Relaxed structures: I4/mcm Fe2B(101) on Fm-3m PbS(110)

3 cells of Fe2B(101) on 2 of PbS(110), with [1-1-1] along [1-10]; the film is strained by +3.9% and −4.5% in the plane and +0.3% along its normal. The learned potential PET-MAD placed the film on the substrate, for up to three pairs of terminations. DFT then relaxed up to 6 Å on each side of the interface, with the rest of the substrate held and the rest of the film rigid, and the same atoms of each slab alone.

The interface (21 B, 42 Fe, 22 Pb and 22 S atoms), relaxed in r2SCAN+rVV10:
107
Lattice="4.2033 0 0 0 11.8888 0 0 0 48" pbc="T T F"
Pb 0.002 0.223 7.303
Pb 0.002 6.167 7.303
S 4.201 2.885 7.378
S 4.201 8.829 7.378
S 2.102 0.034 9.153
Pb 2.099 3.016 9.221
S 2.102 5.978 9.153
Pb 2.099 8.96 9.221
Pb 4.202 0.081 11.523
Pb 4.202 6.025 11.523
S 0.002 2.871 11.551
S 0.002 8.815 11.551
S 2.102 0 13.546
Pb 2.102 2.972 13.546
S 2.102 5.944 13.546
Pb 2.102 8.917 13.546
Pb 0 0 15.648
S 0 2.972 15.648
Pb 0 5.944 15.648
S 0 8.917 15.648
S 2.102 0 17.75
Pb 2.102 2.972 17.75
S 2.102 5.944 17.75
Pb 2.102 8.917 17.75
Pb 0 0 19.851
S 0 2.972 19.851
Pb 0 5.944 19.851
S 0 8.917 19.851
S 2.102 0 21.953
Pb 2.102 2.972 21.953
S 2.102 5.944 21.953
Pb 2.102 8.917 21.953
S 0.027 2.991 24.08
Pb 4.19 0.031 24.165
Pb 4.185 6.016 24.157
S 4.163 8.935 24.333
Pb 2.137 3.237 25.998
S 2.075 5.938 26.077
S 2.054 11.804 26.118
Pb 2.07 9.034 26.268
Pb 0.033 1.167 28.192
Pb 3.826 6.699 28.768
S 1.803 3.214 28.933
S 2.402 10.729 29.557
Fe 0.907 4.861 30.323
Fe 2.129 1.13 30.381
Fe 3.656 8.922 30.381
B 1.489 9.393 30.697
Fe 3.023 3.365 30.85
B 2.893 5.463 30.803
Fe 1.663 7.309 30.812
Fe 0.2 11.339 30.802
B 0.012 1.541 30.87
Fe 3.799 6.9 31.994
Fe 2.366 10.857 32.034
Fe 0.963 2.931 32.059
B 1.077 0.811 32.2
B 3.909 4.768 32.156
B 2.486 8.715 32.171
Fe 3.159 1.261 32.599
Fe 1.789 5.227 32.584
Fe 0.402 9.193 32.555
Fe 3.1 3.387 33.621
Fe 1.709 7.346 33.619
Fe 0.291 11.313 33.614
B 1.01 3.837 34.008
B 3.817 7.799 33.98
B 2.405 11.75 34.001
Fe 3.949 5.692 34.143
Fe 2.542 9.65 34.145
Fe 1.129 1.727 34.172
Fe 3.296 1.266 35.282
Fe 1.902 5.237 35.277
Fe 0.495 9.193 35.273
B 2.087 3.086 35.533
B 0.686 7.049 35.533
B 3.488 11.012 35.533
Fe 4.146 3.609 35.804
Fe 2.745 7.572 35.804
Fe 1.344 11.535 35.804
Fe 1.174 1.753 36.893
Fe 3.976 5.716 36.893
Fe 2.575 9.678 36.893
B 3.233 2.276 37.163
B 1.832 6.239 37.163
B 0.431 10.202 37.163
Fe 3.426 0.16 37.434
Fe 2.025 4.123 37.434
Fe 0.624 8.086 37.434
Fe 4.185 3.582 38.523
Fe 2.784 7.544 38.523
Fe 1.383 11.507 38.523
B 0.175 1.466 38.793
B 2.977 5.429 38.793
B 1.576 9.391 38.793
Fe 2.235 1.989 39.064
Fe 0.833 5.952 39.064
Fe 3.636 9.915 39.064
Fe 3.465 0.132 40.153
Fe 2.064 4.095 40.153
Fe 0.663 8.058 40.153
B 1.321 0.655 40.423
B 4.123 4.618 40.423
B 2.722 8.581 40.423
Fe 0.113 2.502 40.694
Fe 2.915 6.465 40.694
Fe 1.514 10.428 40.694

The strained slab of I4/mcm Fe2B(101) alone (21 B and 42 Fe atoms), relaxed in r2SCAN+rVV10:
63
Lattice="4.2033 0 0 0 11.8888 0 0 0 24" pbc="T T F"
Fe 2.236 1.026 6.883
Fe 0.834 4.989 6.883
Fe 3.637 8.952 6.883
B 0.097 1.51 7.237
B 2.899 5.473 7.237
B 1.498 9.436 7.237
Fe 3.03 3.394 7.338
Fe 1.629 7.357 7.338
Fe 0.227 11.32 7.338
Fe 0.969 2.933 8.447
Fe 3.771 6.896 8.447
Fe 2.37 10.859 8.447
B 1.093 0.797 8.684
B 3.895 4.76 8.684
B 2.494 8.723 8.684
Fe 3.187 1.275 9.046
Fe 1.786 5.238 9.046
Fe 0.385 9.201 9.046
Fe 3.074 3.385 10.098
Fe 1.673 7.348 10.098
Fe 0.271 11.311 10.098
B 0.969 3.852 10.434
B 3.771 7.815 10.434
B 2.37 11.778 10.434
Fe 1.121 1.746 10.623
Fe 3.923 5.708 10.623
Fe 2.522 9.671 10.623
Fe 3.278 1.267 11.745
Fe 1.877 5.23 11.745
Fe 0.476 9.193 11.745
B 2.07 3.09 12
B 0.669 7.053 12
B 3.471 11.016 12
Fe 4.129 3.613 12.271
Fe 2.728 7.576 12.271
Fe 1.327 11.539 12.271
Fe 1.157 1.756 13.359
Fe 3.959 5.719 13.359
Fe 2.558 9.682 13.359
B 3.216 2.28 13.63
B 1.815 6.243 13.63
B 0.414 10.206 13.63
Fe 3.409 0.164 13.9
Fe 2.008 4.127 13.9
Fe 0.607 8.09 13.9
Fe 4.168 3.585 14.989
Fe 2.767 7.548 14.989
Fe 1.366 11.511 14.989
B 0.158 1.47 15.26
B 2.96 5.432 15.26
B 1.559 9.395 15.26
Fe 2.218 1.993 15.53
Fe 0.816 5.956 15.53
Fe 3.619 9.918 15.53
Fe 3.448 0.136 16.619
Fe 2.047 4.099 16.619
Fe 0.646 8.062 16.619
B 1.304 0.659 16.89
B 4.106 4.622 16.89
B 2.705 8.585 16.89
Fe 0.096 2.506 17.16
Fe 2.898 6.469 17.16
Fe 1.497 10.432 17.16
